Relaxed crystal structures

NiPdF4 (P4/mmm), relaxed in r2SCAN+U:
{"group": "P4/mmm", "cell": {"a": 4.376, "c": 3.958}, "sites": [["Ni", "1a", 0, 0, 0], ["Pd", "1c", 0.5, 0.5, 0], ["F", "1b", 0, 0, 0.5], ["F", "1d", 0.5, 0.5, 0.5], ["F", "2f", 0, 0.5, 0]]}

NiPdF4 (P-421m), relaxed in r2SCAN+U:
{"group": "P-42_1m", "cell": {"a": 4.833, "c": 6.447}, "sites": [["Ni", "2c", 0, 0.5, 0.1187], ["Pd", "2c", 0, 0.5, 0.6317], ["F", "4e", 0.296, 0.796, 0.1078], ["F", "4e", 0.3121, 0.8121, 0.6413]]}

NiPdF4 (P21/c), relaxed in r2SCAN+U:
{"group": "P2_1/c", "cell": {"a": 5.149, "b": 5.174, "c": 5.113, "beta": 88.65}, "sites": [["Ni", "2a", 0, 0, 0], ["Pd", "2d", 0.5, 0, 0.5], ["F", "4e", 0.3327, 0.3543, 0.3663], ["F", "4e", 0.8579, 0.166, 0.672]]}

NiPdF4 (P2/c), relaxed in r2SCAN+U:
{"group": "P2/c", "cell": {"a": 4.737, "b": 5.869, "c": 5.324, "beta": 89.11}, "sites": [["Ni", "2f", 0.5, 0.6369, 0.25], ["Pd", "2e", 0, 0.1505, 0.25], ["F", "4g", 0.2518, 0.1274, 0.9051], ["F", "4g", 0.2766, 0.3936, 0.4309]]}

NiPdF4 (P-1), relaxed in r2SCAN+U:
{"group": "P-1", "cell": {"a": 3.157, "b": 4.837, "c": 5.165, "alpha": 81.68, "beta": 78.84, "gamma": 80.93}, "sites": [["Ni", "1a", 0, 0, 0], ["Pd", "1h", 0.5, 0.5, 0.5], ["F", "2i", 0.1125, 0.7839, 0.6999], ["F", "2i", 0.4948, 0.2306, 0.8372]]}

NiPdF4 (P21/c), relaxed in r2SCAN+U:
{"group": "P2_1/c", "cell": {"a": 5.706, "b": 4.919, "c": 5.702, "beta": 111.07}, "sites": [["Ni", "2a", 0, 0, 0], ["Pd", "2d", 0.5, 0, 0.5], ["F", "4e", 0.8724, 0.3027, 0.1637], ["F", "4e", 0.3421, 0.3406, 0.6228]]}

NiPdF4 (Pnc2), relaxed in r2SCAN+U:
{"group": "Pnc2", "cell": {"a": 5.429, "b": 4.668, "c": 5.83}, "sites": [["Ni", "2a", 0, 0, 0.15], ["Pd", "2b", 0.5, 0, 0.863], ["F", "4c", 0.1516, 0.2581, 0.3912], ["F", "4c", 0.3071, 0.7305, 0.6262]]}

NiPdF4 (P21/c), relaxed in r2SCAN+U:
{"group": "P2_1/c", "cell": {"a": 32.519, "b": 4.835, "c": 5.687, "beta": 93.15}, "sites": [["Ni", "4e", 0.0384, -0.0002, 0.1657], ["Ni", "4e", 0.1151, 0.0007, 0.4972], ["Ni", "4e", 0.1916, -0.0028, 0.8298], ["Pd", "4e", 0.2748, -0.0044, 0.1693], ["Pd", "4e", 0.3651, 0.0007, 0.5025], ["Pd", "4e", 0.455, -0.0003, 0.8342], ["F", "4e", 0.0165, 0.3104, 0.3655], ["F", "4e", 0.0602, 0.689, 0.9663], ["F", "4e", 0.0933, 0.3109, 0.6965], ["F", "4e", 0.1365, 0.6883, 0.2985], ["F", "4e", 0.1703, 0.3111, 0.0278], ["F", "4e", 0.2131, 0.6922, 0.629], ["F", "4e", 0.248, 0.3397, 0.3424], ["F", "4e", 0.3023, 0.6579, 0.9987], ["F", "4e", 0.3376, 0.3399, 0.6749], ["F", "4e", 0.3919, 0.6567, 0.3327], ["F", "4e", 0.4283, 0.344, 0.0036], ["F", "4e", 0.4818, 0.6549, 0.6654]]}

NiPdF4 (I41/a), relaxed in r2SCAN+U:
{"group": "I4_1/a", "origin": 2, "cell": {"a": 9.642, "c": 6.463}, "sites": [["Ni", "8c", 0, 0, 0], ["Pd", "8d", 0, 0, 0.5], ["F", "16f", 0.1532, 0.1439, 0.0179], ["F", "16f", 0.1484, 0.1633, 0.4826]]}

NiPdF4 (Pmn21), relaxed in r2SCAN+U:
{"group": "Pmn2_1", "cell": {"a": 3.172, "b": 59.58, "c": 4.745}, "sites": [["Ni", "2a", 0, 0.0189, 0.0005], ["Ni", "2a", 0, 0.9433, 0.0006], ["Ni", "2a", 0, 0.0945, 0.0004], ["Ni", "2a", 0, 0.8677, 0.0008], ["Ni", "2a", 0, 0.1701, 0], ["Ni", "2a", 0, 0.7921, 0.0018], ["Pd", "2a", 0, 0.2498, -0.0042], ["Pd", "2a", 0, 0.7046, -0.0021], ["Pd", "2a", 0, 0.3409, -0.0029], ["Pd", "2a", 0, 0.6136, -0.0026], ["Pd", "2a", 0, 0.4318, -0.0027], ["Pd", "2a", 0, 0.5227, -0.0027], ["F", "2a", 0, 0.0413, 0.3132], ["F", "2a", 0, 0.9965, 0.6877], ["F", "2a", 0, 0.9657, 0.3133], ["F", "2a", 0, 0.9209, 0.6882], ["F", "2a", 0, 0.117, 0.3118], ["F", "2a", 0, 0.072, 0.688], ["F", "2a", 0, 0.8902, 0.3123], ["F", "2a", 0, 0.845, 0.6912], ["F", "2a", 0, 0.1932, 0.3053], ["F", "2a", 0, 0.1474, 0.6902], ["F", "2a", 0, 0.815, 0.3075], ["F", "2a", 0, 0.7674, 0.722], ["F", "2a", 0, 0.2784, 0.2713], ["F", "2a", 0, 0.2226, 0.6937], ["F", "2a", 0, 0.7333, 0.2703], ["F", "2a", 0, 0.6756, 0.7291], ["F", "2a", 0, 0.3701, 0.2635], ["F", "2a", 0, 0.3119, 0.7291], ["F", "2a", 0, 0.6428, 0.2635], ["F", "2a", 0, 0.5844, 0.7319], ["F", "2a", 0, 0.4611, 0.2625], ["F", "2a", 0, 0.4026, 0.7319], ["F", "2a", 0, 0.552, 0.2625], ["F", "2a", 0, 0.4935, 0.7322]]}

NiPdF4 (P21/c), relaxed in r2SCAN:
{"group": "P2_1/c", "cell": {"a": 5.704, "b": 4.911, "c": 5.681, "beta": 111.05}, "sites": [["Ni", "2a", 0, 0, 0], ["Pd", "2d", 0.5, 0, 0.5], ["F", "4e", 0.8726, 0.3013, 0.1642], ["F", "4e", 0.3403, 0.341, 0.6213]]}

NiPdF4 (P21), relaxed in r2SCAN+U:
{"group": "P2_1", "cell": {"a": 3.137, "b": 4.6, "c": 40.273, "beta": 91.02}, "sites": [["Ni", "2a", 0.2096, 0, 0.2979], ["Ni", "2a", 0.2302, 0.0012, 0.4133], ["Ni", "2a", 0.2566, 0.0009, 0.5289], ["Ni", "2a", 0.2828, 0.0007, 0.6445], ["Pd", "2a", 0.4965, 0.4235, 0.2348], ["Pd", "2a", 0.4908, 0.4299, 0.8322], ["Pd", "2a", 0.4951, 0.9296, 0.8994], ["Pd", "2a", 0.4985, 0.4296, 0.9665], ["F", "2a", 0.2112, 0.2956, 0.3341], ["F", "2a", 0.2199, 0.7405, 0.2597], ["F", "2a", 0.2225, 0.7033, 0.3773], ["F", "2a", 0.2384, 0.2999, 0.4492], ["F", "2a", 0.2484, 0.7018, 0.4931], ["F", "2a", 0.2548, 0.5954, 0.7902], ["F", "2a", 0.2622, 0.7677, 0.8571], ["F", "2a", 0.2666, 0.5913, 0.9241], ["F", "2a", 0.2648, 0.2997, 0.5648], ["F", "2a", 0.2698, 0.7679, 0.9912], ["F", "2a", 0.2727, 0.5914, 0.0583], ["F", "2a", 0.2767, 0.5928, 0.1926], ["F", "2a", 0.2759, 0.7673, 0.1255], ["F", "2a", 0.2749, 0.7032, 0.6085], ["F", "2a", 0.2855, 0.2987, 0.6806], ["F", "2a", 0.3079, 0.7265, 0.7224]]}
